Relaxed point defects in GaAl3O6 (P-1)

Each is one defect in a periodic cell, named by the atoms that it adds and removes. Nearby atoms may have rearranged, and its site needn't be the most stable one. Unless it was free, the lattice is the bulk crystal's, which may come from another functional.

Mg in place of one Ga atom (Al36Ga11MgO72, charge -1), relaxed in r2SCAN:
120
Lattice="-4.2164 7.3275 5.7724 -11.3399 -0.0012 -0.0014 2.9053 -2.9344 11.5453" pbc="T T T"
Al -7.021 0.021 1.845
Al -1.315 0.023 1.839
O -5.822 1.466 1.938
O -11.566 1.465 1.961
O -2.694 1.479 2.04
O -8.264 1.478 2.068
O -7.211 -0.043 3.758
O -1.565 -0.027 3.751
O -12.858 2.951 3.791
O -7.166 2.97 3.798
O -9.698 -0.01 3.861
O -4.039 -0.007 3.862
Al -8.542 1.467 3.915
Al -2.884 1.468 3.932
O -9.724 2.933 3.938
O -4.065 2.93 3.933
Al -8.546 4.393 3.928
Al -2.873 4.386 3.926
Ga -5.636 -0.009 4.738
Ga 0.031 -0.002 4.712
Al -11.308 2.928 4.706
Al -5.634 2.937 4.726
Ga -11.313 5.859 4.729
Ga -5.631 5.86 4.724
O -11.364 1.516 5.747
O -14.084 7.229 5.739
O -8.421 -1.421 5.793
O -2.754 -1.418 5.787
O -8.412 1.409 5.783
O -2.748 1.41 5.789
O -5.688 1.519 5.757
O -11.357 4.336 5.754
O -5.679 4.348 5.762
O -2.759 4.445 5.782
O -8.423 4.457 5.787
O -8.414 7.274 5.782
Al -8.467 -0.003 6.824
Al -2.8 -0.005 6.819
Ga -8.469 2.933 6.808
Ga -2.799 2.936 6.812
Al -14.14 5.878 6.799
Al -8.471 5.867 6.827
Al -5.56 -1.468 7.62
Al 0.11 -1.464 7.609
O -10.049 0 7.604
O -4.373 -0.001 7.61
Al -11.229 1.464 7.599
Al -5.557 1.463 7.606
Al -11.235 4.409 7.607
Al -5.557 4.411 7.613
O -10.048 5.865 7.615
O -4.37 5.86 7.623
O -10.073 2.934 7.682
O -4.399 2.934 7.69
O -6.927 -0.014 7.758
O -1.264 -0.017 7.761
O -1.217 2.942 7.805
O -6.885 2.952 7.796
O -12.605 5.836 7.766
O -6.935 5.844 7.767
O -5.713 -1.451 9.538
O -0.049 -1.452 9.549
O -11.437 1.449 9.506
O -5.761 1.465 9.495
O -8.267 1.475 9.583
O -2.586 1.464 9.623
O -11.389 4.401 9.554
O -5.721 4.41 9.552
O -8.29 -1.473 9.664
O -2.611 -1.468 9.697
Al -7.096 -0.007 9.718
Al -1.425 -0.007 9.7
Al -7.096 2.931 9.702
Al -1.424 2.93 9.712
O -8.28 4.396 9.697
O -2.605 4.39 9.711
Al -12.76 5.852 9.705
Al -7.092 5.857 9.701
Al -4.191 -1.47 10.495
Al 1.497 -1.47 10.493
Ga -9.847 1.456 10.496
Ga -4.192 1.455 10.503
Al -9.852 4.392 10.492
Al -4.183 4.395 10.493
O -4.22 -2.882 11.529
O 1.424 -2.884 11.524
O -9.91 -0.059 11.522
O -4.213 -0.06 11.53
O -6.966 0.09 11.507
O -1.299 0.056 11.548
O -9.905 2.977 11.524
O -4.242 2.98 11.526
O -9.897 5.797 11.537
O -4.234 5.809 11.526
O -6.968 2.881 11.552
O -1.292 2.874 11.566
Mg -7 -1.47 12.592
Ga -1.342 -1.463 12.579
Al -7.016 1.439 12.566
Al -1.347 1.457 12.601
Ga -12.681 4.392 12.602
Ga -7.017 4.39 12.588
Al -9.754 -0.026 13.386
Al -4.115 -0.023 13.394
O -8.586 1.461 13.383
O -2.926 1.456 13.383
Al -9.77 2.911 13.379
Al -4.111 2.913 13.379
O 0.193 1.44 13.531
O -5.482 1.454 13.535
O -8.615 4.389 13.465
O -2.955 4.39 13.456
O -11.096 4.401 13.578
O -5.435 4.41 13.576
O -9.979 2.895 15.271
O -4.315 2.916 15.282
O -6.802 2.929 15.4
O -1.145 2.909 15.356
Al -11.317 4.385 15.496
Al -5.644 4.395 15.48

Mg in place of one Ga atom (Al36Ga11MgO72, charge +1), relaxed in r2SCAN:
120
Lattice="-4.2164 7.3275 5.7724 -11.3399 -0.0012 -0.0014 2.9053 -2.9344 11.5453" pbc="T T T"
Al -1.341 0.007 1.835
Al -7.022 0.015 1.854
O -11.569 1.463 1.924
O -5.821 1.466 1.926
O -2.691 1.479 2.037
O -8.258 1.477 2.071
O -1.554 -0.018 3.743
O -7.211 -0.04 3.761
O -12.849 2.941 3.781
O -7.167 2.967 3.8
O -9.707 -0.002 3.852
O -4.038 -0.006 3.857
Al -8.53 1.468 3.919
Al -2.881 1.467 3.931
O -9.732 2.929 3.93
O -4.064 2.93 3.932
Al -8.542 4.394 3.926
Al -2.871 4.385 3.923
Ga -5.636 -0.01 4.741
Ga 0.028 -0.005 4.729
Al -11.311 2.926 4.717
Al -5.635 2.934 4.729
Ga -11.314 5.853 4.731
Ga -5.641 5.857 4.728
O -14.063 7.229 5.735
O -8.421 -1.416 5.783
O -2.747 -1.413 5.779
O -8.412 1.412 5.779
O -2.743 1.41 5.783
O -11.365 1.514 5.757
O -5.69 1.517 5.761
O -11.359 4.335 5.762
O -5.684 4.346 5.767
O -2.747 4.439 5.775
O -8.422 4.456 5.782
O -8.416 7.273 5.778
Al -8.465 -0.002 6.818
Al -2.795 -0.003 6.82
Ga -8.465 2.934 6.808
Ga -2.793 2.932 6.813
Al -14.128 5.864 6.802
Al -8.468 5.866 6.825
Al -5.563 -1.467 7.616
Al 0.107 -1.464 7.617
O -10.043 -0.003 7.612
O -4.373 -0.003 7.609
Al -11.23 1.462 7.607
Al -5.559 1.464 7.606
Al -11.234 4.405 7.615
Al -5.56 4.406 7.615
O -10.047 5.866 7.613
O -4.367 5.863 7.609
O -10.067 2.931 7.689
O -4.396 2.933 7.69
O -6.93 -0.016 7.759
O -1.262 -0.018 7.764
O -6.885 2.948 7.799
O -1.215 2.942 7.805
O -12.601 5.841 7.767
O -6.931 5.848 7.764
O -5.721 -1.453 9.54
O -0.099 1.448 9.509
O -5.761 1.463 9.498
O -5.719 4.414 9.549
O -0.056 -1.454 9.551
O -8.263 1.469 9.604
O -2.59 1.462 9.62
O -11.393 4.402 9.552
O -8.285 -1.47 9.692
O -2.619 -1.468 9.706
Al -7.084 -0.004 9.7
Al -1.424 -0.007 9.697
Al -7.093 2.936 9.701
Al -1.423 2.93 9.709
O -8.281 4.397 9.696
O -2.609 4.393 9.707
Al -12.757 5.851 9.699
Al -7.09 5.854 9.697
Al -4.2 -1.471 10.494
Al 1.481 -1.47 10.495
Ga -9.859 1.456 10.5
Ga -4.191 1.46 10.503
Al -9.856 4.392 10.49
Al -4.186 4.394 10.495
O -4.246 -2.885 11.535
O 1.418 -2.884 11.528
O -9.92 -0.061 11.529
O -4.244 -0.059 11.538
O -6.944 0.094 11.505
O -1.3 0.056 11.544
O -6.961 2.887 11.549
O -9.908 2.978 11.527
O -4.242 2.98 11.533
O -9.902 5.796 11.539
O -4.237 5.805 11.535
O -1.291 2.873 11.559
Mg -6.975 -1.469 12.596
Ga -1.335 -1.463 12.57
Al -7.006 1.457 12.574
Al -1.345 1.458 12.596
Ga -12.681 4.394 12.586
Ga -7.012 4.398 12.586
Al -9.78 -0.014 13.385
Al -4.116 -0.017 13.406
O -8.587 1.456 13.371
O -2.924 1.455 13.384
Al -9.776 2.916 13.375
Al -4.11 2.917 13.382
O 0.191 1.443 13.533
O -5.479 1.453 13.538
O -8.614 4.391 13.465
O -2.946 4.392 13.464
O -11.102 4.403 13.575
O -5.435 4.41 13.578
O -9.977 2.894 15.269
O -4.316 2.916 15.283
O -6.807 2.927 15.396
O -1.141 2.915 15.375
Al -11.308 4.386 15.481
Al -5.643 4.395 15.479

Mg in place of one Ga atom (Al36Ga11MgO72, atomic moments summing to 0.9 μB), loosely relaxed in r2SCAN:
120
Lattice="-4.2164 7.3275 5.7724 -11.3399 -0.0012 -0.0014 2.9053 -2.9344 11.5453" pbc="T T T"
Al -7.021 0.016 1.85
Al -1.343 0.003 1.832
O -11.573 1.463 1.923
O -5.824 1.466 1.925
O -2.692 1.478 2.035
O -8.259 1.477 2.07
O -1.557 -0.018 3.741
O -9.708 -0.002 3.85
O -7.214 -0.041 3.759
O -12.85 2.941 3.779
O -7.168 2.968 3.799
O -4.041 -0.008 3.856
Al -8.536 1.467 3.918
Al -2.888 1.466 3.931
O -9.734 2.928 3.926
O -4.066 2.928 3.929
Al -8.548 4.392 3.927
Al -2.877 4.385 3.924
Ga -5.637 -0.01 4.738
Ga 0.028 -0.005 4.726
Al -11.31 2.928 4.716
Al -5.635 2.935 4.727
Ga -11.315 5.854 4.728
Ga -5.64 5.856 4.723
O -14.074 7.227 5.738
O -8.427 -1.417 5.785
O -2.753 -1.414 5.781
O -8.417 1.41 5.78
O -2.748 1.409 5.784
O -11.366 1.515 5.753
O -5.69 1.517 5.757
O -11.36 4.337 5.757
O -5.683 4.346 5.763
O -2.755 4.438 5.777
O -8.429 4.453 5.783
O -8.419 7.272 5.779
Al -8.471 -0.002 6.818
Al -2.801 -0.004 6.82
Ga -8.471 2.932 6.809
Ga -2.8 2.931 6.814
Al -14.137 5.863 6.801
Al -8.476 5.863 6.824
Al -5.564 -1.468 7.614
Al 0.106 -1.465 7.611
O -10.048 -0.003 7.611
O -4.376 -0.003 7.61
Al -11.231 1.463 7.604
Al -5.56 1.463 7.604
Al -11.236 4.405 7.611
Al -5.561 4.405 7.612
O -10.051 5.866 7.613
O -4.373 5.862 7.611
O -10.073 2.931 7.688
O -4.401 2.931 7.69
O -6.933 -0.017 7.757
O -1.266 -0.019 7.762
O -6.889 2.947 7.798
O -1.219 2.941 7.804
O -12.606 5.839 7.764
O -6.938 5.843 7.763
O -5.723 -1.453 9.54
O -0.058 -1.453 9.549
O -0.102 1.448 9.508
O -5.765 1.46 9.499
O -5.722 4.412 9.549
O -8.265 1.468 9.601
O -2.591 1.462 9.621
O -11.394 4.402 9.552
O -8.286 -1.471 9.687
O -2.62 -1.469 9.703
Al -7.092 -0.004 9.701
Al -1.429 -0.007 9.698
Al -7.098 2.934 9.701
Al -1.428 2.931 9.709
O -8.283 4.396 9.695
O -2.611 4.392 9.705
Al -12.763 5.851 9.699
Al -7.095 5.854 9.698
Al -4.2 -1.471 10.492
Al 1.482 -1.47 10.49
Ga -9.859 1.457 10.497
Ga -4.192 1.46 10.5
Al -9.856 4.392 10.489
Al -4.186 4.394 10.492
O -4.244 -2.884 11.531
O 1.42 -2.883 11.523
O -9.914 -0.062 11.523
O -4.245 -0.059 11.533
O -6.953 0.089 11.51
O -1.306 0.055 11.546
O -9.909 2.978 11.524
O -4.244 2.98 11.528
O -9.901 5.796 11.536
O -4.237 5.805 11.53
O -6.967 2.884 11.551
O -1.296 2.873 11.561
Mg -6.976 -1.474 12.599
Ga -1.34 -1.464 12.571
Al -7.014 1.456 12.575
Al -1.352 1.458 12.596
Ga -12.686 4.394 12.589
Ga -7.018 4.396 12.586
Al -9.782 -0.011 13.38
Al -4.116 -0.018 13.402
O -8.592 1.456 13.373
O -2.929 1.455 13.382
Al -9.776 2.916 13.373
Al -4.111 2.917 13.379
O 0.187 1.443 13.53
O -5.483 1.451 13.535
O -8.618 4.39 13.465
O -2.952 4.392 13.462
O -11.104 4.403 13.575
O -5.438 4.41 13.576
O -9.981 2.893 15.269
O -4.319 2.916 15.281
O -6.808 2.926 15.395
O -1.145 2.913 15.368
Al -11.315 4.382 15.483
Al -5.649 4.394 15.478
